Relaxed point defects in MgZn3Te4 (P-43m)

Each is one defect in a periodic cell, named by the atoms that it adds and removes. Nearby atoms may have rearranged, and its site needn't be the most stable one. Unless it was free, the lattice is the bulk crystal's, which may come from another functional.

Mg in place of one Te atom (Mg7Te23Zn18, charge +3, atomic moments summing to 0.3 μB), relaxed in r2SCAN+rVV10:
48
Lattice="-6.1742 -6.1742 6.1742 -6.1742 6.1742 6.1742 -6.1742 0 -12.3485" pbc="T T T"
Te -7.853 1.493 -7.757
Zn -9.001 -2.835 -6.602
Mg -6.144 0.025 -6.216
Zn -9.336 3.041 -6.195
Te -7.779 -1.633 -4.592
Te -4.607 1.521 -4.562
Te -10.801 1.558 -4.627
Mg -9.694 -3.556 -3.543
Zn -12.352 3.058 -3.159
Zn -3.066 -0.035 -3.077
Zn -9.282 0.088 -3.121
Zn -6.169 3.036 -3.086
Zn -12.818 -2.797 -2.802
Te -13.923 1.506 -1.682
Te -7.775 -4.58 -1.618
Te -10.756 -1.647 -1.627
Te -4.586 -1.596 -1.596
Te -7.775 1.568 -1.605
Te -10.817 4.512 -1.577
Mg -12.378 0.023 0.012
Mg -6.199 -0.031 -0.028
Zn -9.237 3.051 0.008
Zn -9.288 -3.145 0.12
Te -13.909 -1.68 1.504
Te -10.731 1.53 1.546
Te -7.782 -1.599 1.565
Te -1.608 -1.598 1.6
Te -4.65 1.587 1.553
Te -7.782 4.576 1.572
Zn -6.217 -3.135 3.017
Zn -3.175 -0.009 2.987
Zn -9.256 -0.03 3.095
Zn -12.204 3.046 3.052
Zn -6.207 3.082 3.07
Zn -15.164 -0.401 3.325
Te -10.787 -1.607 4.543
Te -4.674 -1.582 4.519
Te -7.781 -4.562 4.577
Te -7.779 1.582 4.558
Mg -6.341 6.02 6.009
Zn -9.349 -3.132 6.138
Mg -6.217 0.009 6.14
Zn -9.255 3.069 6.134
Mg -12.322 -0.08 6.192
Te -7.849 -1.568 7.68
Te -10.8 1.61 7.696
Zn -9.364 0.016 9.173
Te -10.749 -1.589 10.735

Mg in place of one Te atom (Mg7Te23Zn18, charge -1, atomic moments summing to 0.5 μB), relaxed in r2SCAN+rVV10:
48
Lattice="-6.1742 -6.1742 6.1742 -6.1742 6.1742 6.1742 -6.1742 0 -12.3485" pbc="T T T"
Te -7.604 -1.368 -10.821
Zn -9.274 -0.06 -9.241
Te -7.914 1.558 -7.635
Zn -9.622 -3.749 -6.408
Mg -12.345 -0.05 -6.152
Zn -9.366 3.158 -6.165
Mg -6.235 -0.04 -6.146
Mg -11.815 -5.462 -5.64
Te -7.856 -1.727 -4.624
Te -10.757 1.577 -4.57
Mg -10.164 -3.71 -3.843
Zn -12.799 -3.826 -3.632
Zn -12.335 3.175 -3.171
Zn -6.151 -3.037 -3.078
Zn -9.215 -0.029 -3.077
Zn -2.99 0.032 -3.008
Te -10.765 -1.74 -1.724
Te -13.819 1.561 -1.731
Te -7.724 -4.589 -1.583
Te -4.559 -1.548 -1.559
Te -7.735 1.599 -1.585
Te -10.749 4.606 -1.577
Te -17.022 -1.357 -1.4
Mg -12.309 -0.061 -0.114
Zn -9.252 -3.075 -0.006
Zn -9.248 3.093 0.013
Mg -6.144 0.049 0.056
Te -13.89 -1.601 1.545
Te -10.724 -4.629 1.595
Te -7.78 -1.561 1.594
Te -10.782 1.58 1.555
Te -7.724 4.606 1.609
Te -4.58 1.654 1.655
Zn -15.465 -0.029 2.972
Zn -12.317 -3.099 3.053
Zn -6.227 -3.072 3.118
Zn -9.252 0.062 3.099
Zn -6.123 3.195 3.205
Te -10.763 -1.567 4.558
Te -4.587 -1.633 4.584
Te -7.735 1.624 4.631
Te -7.653 -4.609 4.712
Zn -9.262 -3.077 6.132
Mg -12.284 0.029 6.211
Zn -9.157 3.203 6.239
Te -7.843 -1.582 7.768
Te -10.727 1.675 7.773
Zn -9.301 -0.02 9.271

Mg in place of one Te atom (Mg7Te23Zn18, charge -3, atomic moments summing to 0.4 μB), relaxed in r2SCAN+rVV10:
48
Lattice="-6.1742 -6.1742 6.1742 -6.1742 6.1742 6.1742 -6.1742 0 -12.3485" pbc="T T T"
Zn -9.178 -0.009 -9.303
Te -7.795 1.594 -7.737
Zn -9.921 -3.714 -6.43
Mg -12.321 -0.023 -6.154
Mg -6.219 -0.024 -6.168
Zn -9.269 3.089 -6.192
Mg -11.696 -5.554 -5.54
Te -13.755 4.728 -4.655
Te -7.794 -1.616 -4.552
Te -10.739 1.589 -4.558
Mg -9.959 -3.789 -3.806
Zn -12.577 -3.706 -3.752
Zn -12.35 3.113 -3.084
Zn -6.164 -2.986 -2.993
Zn -15.476 -0.019 -3.031
Zn -9.224 -0.004 -3.025
Zn -2.958 0.074 -3.02
Te -7.792 -4.564 -1.626
Te -10.781 -1.615 -1.628
Te -13.908 1.592 -1.643
Te -4.5 -1.535 -1.531
Te -7.716 1.613 -1.547
Te -10.757 4.521 -1.492
Te -17.003 -1.459 -1.429
Zn -9.234 -3.028 -0.025
Mg -12.366 -0.014 -0.029
Mg -6.13 0.029 0.05
Zn -9.262 3.063 0.07
Te -10.692 -4.624 1.568
Te -13.889 -1.645 1.586
Te -7.779 -1.536 1.616
Te -10.802 1.596 1.643
Te -4.543 1.648 1.595
Te -7.708 4.59 1.614
Zn -16.077 -0.242 2.486
Zn -12.301 -3.12 3.027
Zn -6.226 -3.057 3.137
Zn -9.274 0.045 3.135
Zn -6.078 3.153 3.172
Te -4.583 -1.519 4.496
Te -10.782 -1.578 4.578
Te -7.738 1.623 4.622
Te -7.613 -4.634 4.733
Zn -9.213 -3.058 6.117
Mg -12.365 0.064 6.16
Zn -9.168 3.153 6.292
Te -7.839 -1.527 7.749
Te -10.78 1.628 7.787

Zn in place of one Te atom (Mg6Te23Zn19, charge -2), relaxed in r2SCAN+rVV10:
48
Lattice="-6.1742 -6.1742 6.1742 -6.1742 6.1742 6.1742 -6.1742 0 -12.3485" pbc="T T T"
Te -7.603 -1.372 -10.8
Zn -9.25 0.008 -9.242
Te -7.856 1.591 -7.658
Zn -9.701 -3.624 -6.387
Mg -6.261 -0.09 -6.14
Mg -12.342 -0.025 -6.133
Zn -9.3 3.162 -6.123
Mg -12.097 -5.463 -5.89
Te -7.889 -1.766 -4.657
Te -10.743 1.585 -4.564
Zn -10.376 -4.467 -4.247
Zn -12.569 -3.707 -3.558
Zn -6.218 -3.064 -3.084
Zn -9.263 -0.13 -3.097
Zn -3.073 -0.001 -3.08
Zn -6.185 3.042 -3.128
Zn -12.291 3.17 -3.115
Zn -15.396 0.005 -3.015
Te -10.849 -1.795 -1.771
Te -13.81 1.604 -1.652
Te -4.573 -1.565 -1.564
Te -7.777 1.544 -1.602
Te -10.694 4.603 -1.535
Te -7.6 -4.586 -1.425
Te -16.996 -1.374 -1.403
Zn -9.297 -3.082 -0.082
Mg -12.287 -0.11 -0.104
Mg -6.152 0.052 0.037
Zn -9.267 3.046 0.022
Te -10.761 -4.627 1.561
Te -13.892 -1.57 1.619
Te -7.826 -1.536 1.553
Te -10.794 1.562 1.584
Te -4.578 1.668 1.627
Te -7.725 4.573 1.619
Zn -6.236 -3.011 3.061
Zn -15.375 0.121 3.144
Zn -9.268 0.056 3.115
Zn -6.109 3.191 3.215
Te -4.615 -1.556 4.533
Te -7.772 -4.545 4.584
Te -10.797 -1.569 4.562
Te -7.74 1.628 4.639
Zn -9.277 -3.015 6.143
Zn -9.158 3.21 6.247
Mg -12.218 0.017 6.311
Te -7.817 -1.577 7.78
Te -10.673 1.685 7.837

Zn in place of one Te atom (Mg6Te23Zn19, charge -4), loosely relaxed in r2SCAN+rVV10:
48
Lattice="-6.1742 -6.1742 6.1742 -6.1742 6.1742 6.1742 -6.1742 0 -12.3485" pbc="T T T"
Zn -9.19 -0.024 -9.309
Te -7.748 1.597 -7.825
Te -10.832 4.668 -7.658
Zn -9.967 -3.799 -6.449
Zn -9.242 3.049 -6.256
Mg -12.333 -0.027 -6.16
Mg -6.226 0.007 -6.166
Mg -11.826 -5.588 -5.625
Te -13.805 4.696 -4.686
Te -7.784 -1.566 -4.581
Te -10.738 1.588 -4.591
Zn -9.959 -4.157 -4.078
Zn -12.267 -3.614 -3.665
Zn -6.157 3.046 -3.151
Zn -3.014 0.049 -3.06
Zn -12.362 3.102 -3.115
Zn -6.256 -2.977 -2.99
Zn -15.435 -0.059 -3.049
Zn -9.261 -0.054 -3.043
Te -13.91 1.586 -1.655
Te -7.8 -4.568 -1.592
Te -10.849 -1.562 -1.595
Te -7.751 1.601 -1.553
Te -4.542 -1.543 -1.545
Te -10.786 4.518 -1.504
Zn -9.265 -3.006 -0.084
Mg -12.38 0.025 0.012
Mg -6.164 0.021 0.032
Zn -9.291 3.053 0.063
Te -10.7 -4.594 1.552
Te -13.915 -1.66 1.568
Te -7.796 -1.541 1.607
Te -4.553 1.622 1.563
Te -7.721 4.573 1.603
Te -10.821 1.618 1.678
Zn -16.219 -0.366 2.355
Zn -6.224 -3.052 3.128
Zn -9.292 0.031 3.13
Zn -6.084 3.123 3.147
Te -4.583 -1.533 4.513
Te -10.801 -1.585 4.592
Te -7.759 1.61 4.617
Te -7.661 -4.654 4.67
Zn -9.205 -3.07 6.11
Mg -12.384 0.093 6.172
Zn -9.221 3.141 6.276
Te -7.788 -1.586 7.749
Te -10.773 1.605 7.808

Zn in place of one Te atom (Mg6Te23Zn19, charge -3, atomic moments summing to 0.4 μB), loosely relaxed in r2SCAN+rVV10:
48
Lattice="-6.1742 -6.1742 6.1742 -6.1742 6.1742 6.1742 -6.1742 0 -12.3485" pbc="T T T"
Zn -9.186 -0.007 -9.312
Te -7.775 1.581 -7.757
Zn -9.745 -3.576 -6.371
Mg -12.321 -0.032 -6.172
Zn -9.26 3.067 -6.214
Mg -6.216 -0.03 -6.14
Mg -11.801 -5.684 -5.699
Te -13.785 4.715 -4.678
Te -7.835 -1.636 -4.637
Te -10.743 1.578 -4.588
Zn -10.338 -4.229 -4.205
Zn -12.362 -3.392 -3.413
Zn -9.264 -0.086 -3.074
Zn -6.142 3.013 -3.125
Zn -12.355 3.101 -3.123
Zn -6.273 -3.012 -3.035
Zn -3.002 0.026 -3.043
Te -7.844 -4.621 -1.662
Te -13.911 1.583 -1.679
Te -10.859 -1.561 -1.582
Te -4.565 -1.558 -1.563
Te -7.761 1.568 -1.568
Te -16.982 -1.488 -1.483
Te -10.781 4.504 -1.511
Zn -9.279 -3.06 -0.108
Mg -12.387 0.034 0.019
Mg -6.159 0.017 0.04
Zn -9.278 3.04 0.051
Te -10.691 -4.62 1.568
Te -13.888 -1.68 1.579
Te -7.801 -1.58 1.577
Te -4.556 1.632 1.583
Te -7.716 4.584 1.588
Te -10.807 1.608 1.666
Zn -15.947 -0.243 2.591
Zn -6.221 -3.073 3.1
Zn -9.274 0.01 3.106
Zn -6.106 3.142 3.145
Te -4.583 -1.537 4.482
Te -10.784 -1.596 4.582
Te -7.747 1.605 4.603
Te -7.636 -4.649 4.69
Zn -9.211 -3.079 6.118
Mg -12.385 0.089 6.13
Zn -9.201 3.155 6.234
Te -7.812 -1.558 7.742
Te -10.769 1.62 7.76
Zn -9.288 -0.024 9.269

One interstitial Mg atom (Mg13Te48Zn36, charge +2), relaxed in r2SCAN+rVV10:
97
Lattice="6.1742 12.3485 6.1742 6.1742 6.1742 -12.3485 -6.1742 12.3485 -6.1742" pbc="T T T"
Zn 2.963 18.411 -15.313
Te 1.52 16.877 -13.867
Mg 6.153 12.403 -12.349
Zn 3.105 15.41 -12.312
Mg -0.02 18.532 -12.295
Mg 6.208 18.488 -12.312
Zn 3.061 21.653 -12.312
Mg 6.159 24.742 -12.311
Te 4.613 10.748 -10.801
Te 1.57 13.924 -10.755
Te 4.586 16.931 -10.75
Te 1.598 20.116 -10.757
Te 7.762 20.111 -10.758
Te 4.599 23.108 -10.756
Te -1.598 16.907 -10.746
Zn 3.145 12.367 -9.314
Zn 0.03 15.459 -9.254
Zn 3.11 18.536 -9.256
Zn 6.172 21.598 -9.254
Zn 3.079 24.688 -9.261
Zn 9.253 24.687 -9.262
Zn 6.135 27.76 -9.278
Zn 6.157 9.302 -9.227
Zn 9.225 12.372 -9.215
Zn 6.181 15.431 -9.248
Te 1.716 10.647 -7.889
Te 4.616 7.73 -7.782
Te 4.581 13.934 -7.753
Te 1.595 16.948 -7.771
Te 7.766 16.924 -7.768
Te 4.589 20.112 -7.751
Te 1.585 23.112 -7.762
Te 7.757 23.109 -7.768
Te 4.579 26.274 -7.762
Te 7.754 10.766 -7.748
Te -1.575 13.922 -7.681
Mg 0.187 12.177 -6.357
Zn -3.221 15.564 -6.298
Zn 3.149 9.218 -6.17
Mg 6.177 12.363 -6.162
Zn 9.256 15.426 -6.182
Zn 3.08 15.456 -6.203
Mg 6.164 18.493 -6.192
Mg 0.035 18.551 -6.208
Zn 3.08 21.611 -6.183
Zn 9.254 21.601 -6.195
Mg 6.166 24.686 -6.186
Te 1.578 7.781 -4.606
Te -1.565 10.846 -4.606
Te 4.586 10.768 -4.594
Te -4.58 13.937 -4.597
Mg -1.564 13.936 -4.603
Te 1.504 13.927 -4.594
Te 7.771 13.932 -4.591
Te -1.589 16.934 -4.589
Te 4.574 16.914 -4.591
Te 10.759 16.931 -4.597
Te 1.588 20.112 -4.588
Te 7.769 20.078 -4.623
Te 4.583 23.114 -4.582
Zn 6.173 21.566 -3.152
Zn 3.108 6.214 -3.121
Zn 0.04 9.279 -3.061
Zn 6.182 9.277 -3.085
Zn 3.087 12.316 -3.07
Zn 6.178 15.419 -3.099
Zn 9.256 18.508 -3.099
Zn 3.129 18.561 -3.113
Zn -0.019 21.604 -3.116
Zn 3.064 24.661 -3.081
Zn 0.117 15.577 -2.944
Te 1.52 4.662 -1.663
Te -1.594 7.79 -1.617
Te 4.591 7.765 -1.592
Te 1.603 10.758 -1.567
Te -1.583 13.938 -1.589
Te 4.576 13.928 -1.605
Te 7.761 16.923 -1.601
Te -1.583 20.108 -1.598
Te 4.607 20.13 -1.579
Te 1.567 23.099 -1.603
Te 1.66 17.016 -1.513
Zn 3.109 9.25 0.013
Mg 6.174 12.348 -0.007
Zn 3.119 15.408 0.028
Zn 9.251 15.424 -0.011
Mg 6.187 18.512 -0.015
Zn 3.068 21.622 -0.038
Te 1.595 7.759 1.59
Te 4.587 10.769 1.579
Te 7.773 13.925 1.595
Te 4.591 16.949 1.579
Te 1.614 20.14 1.59
Zn 6.147 15.414 3.05
Zn 3.085 12.331 3.085
Te 4.587 13.934 4.575
Mg 6.144 12.314 6.135

One interstitial Zn atom (Mg12Te48Zn37, charge +2), relaxed in r2SCAN+rVV10:
97
Lattice="6.1742 12.3485 6.1742 6.1742 6.1742 -12.3485 -6.1742 12.3485 -6.1742" pbc="T T T"
Zn -0.017 15.456 -15.411
Zn 3.102 18.535 -15.297
Te 4.578 13.937 -13.939
Te 1.581 16.928 -13.902
Te 4.558 26.271 -13.902
Zn 3.114 15.448 -12.318
Mg 0.006 18.517 -12.312
Mg 6.168 18.516 -12.316
Zn 3.096 21.608 -12.306
Mg 6.175 24.689 -12.338
Te 4.581 10.77 -10.788
Te 1.61 13.908 -10.767
Te 7.766 13.944 -10.751
Te 7.741 20.123 -10.756
Te 4.587 23.122 -10.75
Te -1.603 16.914 -10.749
Te 4.595 16.928 -10.732
Te 1.593 20.104 -10.746
Te 7.734 26.281 -10.73
Zn 0.133 15.529 -9.351
Zn 0.008 9.271 -9.27
Zn 9.25 12.346 -9.267
Zn 3.093 18.519 -9.252
Zn 9.222 18.538 -9.254
Zn 6.155 21.61 -9.25
Zn 3.09 24.715 -9.268
Zn 9.256 24.675 -9.262
Zn 3.122 12.355 -9.237
Zn 6.188 15.434 -9.235
Zn 0.027 21.617 -9.247
Zn 6.049 9.36 -9.148
Te 1.62 10.741 -7.775
Te 7.781 10.741 -7.761
Te 7.757 16.948 -7.753
Te 4.579 20.111 -7.753
Te 10.734 20.143 -7.781
Te 1.592 23.129 -7.764
Te 7.743 23.121 -7.759
Te 4.583 26.292 -7.758
Te 4.578 7.726 -7.745
Te -1.586 13.934 -7.747
Te 4.604 13.934 -7.742
Te 1.604 16.942 -7.722
Zn 3.125 9.278 -6.159
Mg 0.126 12.344 -6.165
Mg 6.189 12.336 -6.171
Zn 3.126 15.439 -6.154
Zn 9.222 15.444 -6.159
Zn -3.085 15.566 -6.172
Mg 0.005 18.545 -6.162
Mg 6.168 18.535 -6.174
Mg 12.222 18.535 -6.175
Zn 3.074 21.622 -6.201
Zn 9.227 21.617 -6.178
Mg 6.164 24.706 -6.181
Zn -3.081 12.334 -6.145
Te 1.624 7.737 -4.61
Te -1.574 10.763 -4.573
Te 4.607 10.762 -4.574
Te -4.587 13.941 -4.589
Te 7.747 13.935 -4.583
Te 1.617 13.953 -4.564
Te -1.556 16.948 -4.564
Te 10.737 16.927 -4.564
Te 4.596 16.956 -4.58
Te 1.6 20.128 -4.573
Te 7.753 20.121 -4.588
Te 4.596 23.102 -4.604
Zn -0.163 21.488 -3.209
Zn 3.076 24.704 -3.213
Zn 3.122 6.184 -3.059
Zn 3.132 12.361 -3.08
Zn 0.034 15.445 -3.064
Zn 6.162 15.437 -3.093
Zn 3.082 18.506 -3.079
Zn 9.226 18.526 -3.092
Zn 0.182 9.122 -2.944
Te 1.567 4.608 -1.605
Te 4.603 7.777 -1.577
Te 1.616 10.796 -1.564
Te 4.592 13.95 -1.572
Te -1.558 13.96 -1.557
Te 1.593 16.947 -1.566
Te 7.745 16.944 -1.59
Te 4.604 20.105 -1.602
Te 1.58 23.127 -1.576
Mg 0.013 6.196 0.009
Zn 3.094 9.248 0.009
Mg 6.176 12.351 -0.014
Zn 3.076 15.421 0.009
Zn 9.247 15.439 -0.028
Mg 6.167 18.516 0.001
Zn 3.081 21.481 0.01
Te 4.564 10.801 1.581
Te 7.735 13.963 1.574
Te 4.574 16.945 1.575
Zn 6.148 15.455 3.073

Te in place of one Mg atom (Mg11Te49Zn36, charge +2), relaxed in r2SCAN+rVV10:
96
Lattice="6.1742 12.3485 6.1742 6.1742 6.1742 -12.3485 -6.1742 12.3485 -6.1742" pbc="T T T"
Zn 0.068 15.373 -15.369
Te 1.59 16.936 -13.914
Zn 3.021 9.326 -12.274
Mg 0.008 12.348 -12.338
Zn -3.063 15.447 -12.342
Zn 3.096 15.419 -12.333
Mg 0.005 18.521 -12.323
Zn 3.081 21.593 -12.334
Te 6.172 30.854 -12.343
Te 4.586 10.785 -10.759
Te 1.587 13.931 -10.758
Te -1.581 16.932 -10.754
Te 4.584 16.934 -10.763
Te 1.59 20.105 -10.755
Te 4.582 23.107 -10.768
Zn -3.012 12.428 -9.333
Zn 6.153 15.427 -9.269
Zn 0.033 15.457 -9.267
Zn 3.087 18.512 -9.262
Zn 0 21.603 -9.267
Zn 6.151 21.606 -9.267
Zn 3.083 24.673 -9.26
Zn 3.016 6.249 -9.187
Zn 0.01 9.28 -9.238
Zn 6.101 9.33 -9.188
Zn 3.078 12.36 -9.241
Te 1.598 10.76 -7.753
Te 7.773 10.765 -7.752
Te -1.553 13.939 -7.765
Te 4.59 13.933 -7.756
Te 1.6 16.937 -7.753
Te 7.739 16.933 -7.761
Te 4.585 20.107 -7.768
Te 1.584 23.103 -7.765
Te 7.752 23.108 -7.773
Te 4.581 26.268 -7.755
Te 4.587 7.761 -7.733
Mg 0.01 6.174 -6.166
Mg 0.026 12.35 -6.169
Mg 6.161 12.342 -6.172
Zn 3.086 15.423 -6.175
Zn 9.193 15.365 -6.24
Zn -3.011 15.503 -6.248
Mg 0.005 18.518 -6.185
Mg 6.149 18.518 -6.179
Zn 3.084 21.602 -6.198
Zn -3.014 9.195 -6.104
Zn 3.081 9.27 -6.148
Te 1.589 7.757 -4.584
Te -1.559 10.76 -4.584
Te 4.591 10.759 -4.581
Te 1.594 13.933 -4.582
Te 7.751 13.924 -4.576
Te -1.574 16.94 -4.575
Te 4.583 16.931 -4.594
Te 1.598 20.101 -4.594
Te 7.733 20.109 -4.587
Te 4.587 23.094 -4.595
Te -4.481 14.052 -4.483
Te 10.632 16.817 -4.459
Zn 0.075 3.154 -3.151
Zn -3.064 6.171 -3.065
Zn 3.109 6.187 -3.098
Zn 0.026 9.255 -3.068
Zn 3.088 12.338 -3.089
Zn 0.025 15.43 -3.087
Zn 6.151 15.434 -3.093
Zn 3.09 18.501 -3.092
Zn -0.056 21.551 -3.147
Zn -3.02 12.281 -3.024
Te 1.722 22.998 -1.71
Te 1.592 4.613 -1.587
Te -1.583 7.769 -1.587
Te 4.599 7.758 -1.588
Te 1.597 10.762 -1.582
Te -1.575 13.945 -1.58
Te 4.587 13.931 -1.594
Te 1.59 16.935 -1.586
Te 7.753 16.919 -1.585
Te -1.587 20.089 -1.591
Te 4.597 20.095 -1.597
Mg 0.003 6.2 0.003
Zn 3.088 9.243 -0.018
Mg -0.001 12.327 -0.001
Mg 6.172 12.342 -0.026
Zn 3.088 15.422 -0.022
Mg -0.001 18.502 -0.001
Te 1.586 7.774 1.588
Te 4.589 10.758 1.567
Te 1.575 13.944 1.576
Te 7.76 13.935 1.559
Te 4.577 16.931 1.577
Te 1.589 20.086 1.589
Zn 3.02 12.276 3.021
Zn 3.067 6.175 3.066
Te 4.478 14.052 4.478
